Relaxed structures: F-43m VFeSb(100) on Fm-3m MgO(100)

2 cells of VFeSb(100) on 4 of MgO(100), with [001] along [011]; the film is strained by +3.1% and +3.1% in the plane and −1.7% along its normal. The learned potential PET-MAD placed the film on the substrate, for up to three pairs of terminations. DFT then relaxed up to 6 Å on each side of the interface, with the rest of the substrate held and the rest of the film rigid, and the same atoms of each slab alone.

The interface (16 Fe, 36 Mg, 36 O, 16 Sb and 16 V atoms), relaxed in r2SCAN+rVV10:
120
Lattice="5.9181 0 0 0 5.9181 0 0 0 53.76" pbc="T T F"
Mg 2.956 0 6.524
Mg 5.915 0 6.524
O 1.477 1.479 6.508
O 4.436 1.479 6.508
Mg 2.956 2.959 6.524
Mg 5.915 2.959 6.524
O 1.477 4.438 6.508
O 4.436 4.438 6.508
O 2.956 -0.001 8.631
O 5.915 -0.001 8.631
Mg 1.477 1.479 8.612
Mg 4.436 1.479 8.612
O 2.956 2.958 8.631
O 5.915 2.958 8.631
Mg 1.477 4.438 8.612
Mg 4.436 4.438 8.612
Mg 2.957 0 10.707
Mg 5.916 0 10.707
O 1.478 1.479 10.724
O 4.437 1.479 10.724
Mg 2.957 2.959 10.707
Mg 5.916 2.959 10.707
O 1.478 4.438 10.724
O 4.437 4.438 10.724
O 0 0 12.807
O 2.959 0 12.807
Mg 1.48 1.48 12.807
Mg 4.439 1.48 12.807
O 0 2.959 12.807
O 2.959 2.959 12.807
Mg 1.48 4.439 12.807
Mg 4.439 4.439 12.807
Mg 0 0 14.899
Mg 2.959 0 14.899
O 1.48 1.48 14.899
O 4.439 1.48 14.899
Mg 0 2.959 14.899
Mg 2.959 2.959 14.899
O 1.48 4.439 14.899
O 4.439 4.439 14.899
O 0 0 16.991
O 2.959 0 16.991
Mg 1.48 1.48 16.991
Mg 4.439 1.48 16.991
O 0 2.959 16.991
O 2.959 2.959 16.991
Mg 1.48 4.439 16.991
Mg 4.439 4.439 16.991
O 1.48 1.48 19.097
O 4.439 1.48 19.09
Mg 2.961 2.96 19.091
Mg 5.917 2.96 19.09
O 1.48 4.439 19.09
O 4.439 4.439 19.082
Mg 2.96 5.917 19.09
Mg 5.917 5.917 19.091
Mg 1.48 1.479 21.181
Mg 4.439 1.479 21.201
O 2.973 2.973 21.193
O 5.905 2.972 21.192
Mg 1.48 4.439 21.201
Mg 4.439 4.439 21.165
O 2.973 5.905 21.193
O 5.905 5.905 21.193
O 1.48 1.48 23.237
Mg 0.036 0.035 23.318
Mg 2.916 0.043 23.295
O 4.439 1.48 23.259
Mg 0.044 2.916 23.292
Mg 2.925 2.924 23.319
O 1.48 4.438 23.259
O 4.44 4.439 23.475
Fe 4.443 4.437 25.393
Sb 0.212 0.2 26.461
Sb 2.764 2.751 26.461
V 5.617 3.264 26.813
V 3.279 5.603 26.811
Fe 4.449 1.478 28.006
Fe 1.488 4.435 28.006
V 2.987 2.973 29.348
V 5.911 5.897 29.348
Sb 2.953 0.013 29.469
Sb 0.026 2.939 29.471
Fe 1.489 1.476 30.828
Fe 4.448 4.435 30.828
V 0.01 2.955 32.237
Sb 2.969 2.955 32.237
Sb 0.01 5.915 32.237
V 2.969 5.915 32.237
Fe 4.448 1.476 33.647
Fe 1.489 4.435 33.647
Sb 0.01 2.955 35.057
V 2.969 2.955 35.057
V 0.01 5.915 35.057
Sb 2.969 5.915 35.057
Fe 1.489 1.476 36.466
Fe 4.448 4.435 36.466
V 0.01 2.955 37.876
Sb 2.969 2.955 37.876
Sb 0.01 5.915 37.876
V 2.969 5.915 37.876
Fe 4.448 1.476 39.286
Fe 1.489 4.435 39.286
Sb 0.01 2.955 40.695
V 2.969 2.955 40.695
V 0.01 5.915 40.695
Sb 2.969 5.915 40.695
Fe 1.489 1.476 42.105
Fe 4.448 4.435 42.105
Sb 2.97 2.954 43.476
Sb 0.013 5.914 43.478
V 0.011 2.955 43.565
V 2.972 5.912 43.566
Fe 4.45 1.477 44.92
Fe 1.494 4.434 44.922
V 0.228 0.21 46.169
V 2.752 2.729 46.162
Sb 5.732 3.156 46.48
Sb 3.172 5.716 46.481
Fe 1.491 1.474 47.386

The strained slab of F-43m VFeSb(100) alone (16 Fe, 16 Sb and 16 V atoms), relaxed in r2SCAN+rVV10:
48
Lattice="5.9181 0 0 0 5.9181 0 0 0 35.84" pbc="T T F"
Fe 4.218 4.661 7.094
Sb 0.184 0.179 7.92
Sb 2.782 2.778 7.92
V 3.142 5.74 8.137
V 5.765 3.118 8.248
Fe 4.483 1.544 9.471
Fe 1.413 4.393 9.47
V 0.001 0.001 10.82
V 2.957 2.956 10.82
Sb 2.957 0.001 10.881
Sb 0.005 2.952 10.947
Fe 1.478 1.475 12.28
Fe 4.438 4.434 12.28
Sb 2.958 2.954 13.689
V 5.917 2.954 13.689
V 2.958 5.913 13.689
Sb 5.917 5.913 13.689
Fe 4.438 1.475 15.099
Fe 1.478 4.434 15.099
V 2.958 2.954 16.509
Sb 5.917 2.954 16.509
Sb 2.958 5.913 16.509
V 5.917 5.913 16.509
Fe 1.478 1.475 17.918
Fe 4.438 4.434 17.918
Sb 2.958 2.954 19.328
V 5.917 2.954 19.328
V 2.958 5.913 19.328
Sb 5.917 5.913 19.328
Fe 4.438 1.475 20.738
Fe 1.478 4.434 20.738
V 2.958 2.954 22.147
Sb 5.917 2.954 22.147
Sb 2.958 5.913 22.147
V 5.917 5.913 22.147
Fe 1.478 1.475 23.557
Fe 4.438 4.434 23.557
Sb 2.958 2.953 24.928
Sb 0.002 5.913 24.93
V 0 2.954 25.017
V 2.961 5.911 25.017
Fe 4.439 1.476 26.372
Fe 1.483 4.433 26.373
V 0.217 0.209 27.62
V 2.741 2.728 27.614
Sb 5.721 3.155 27.932
Sb 3.161 5.715 27.933
Fe 1.48 1.473 28.838
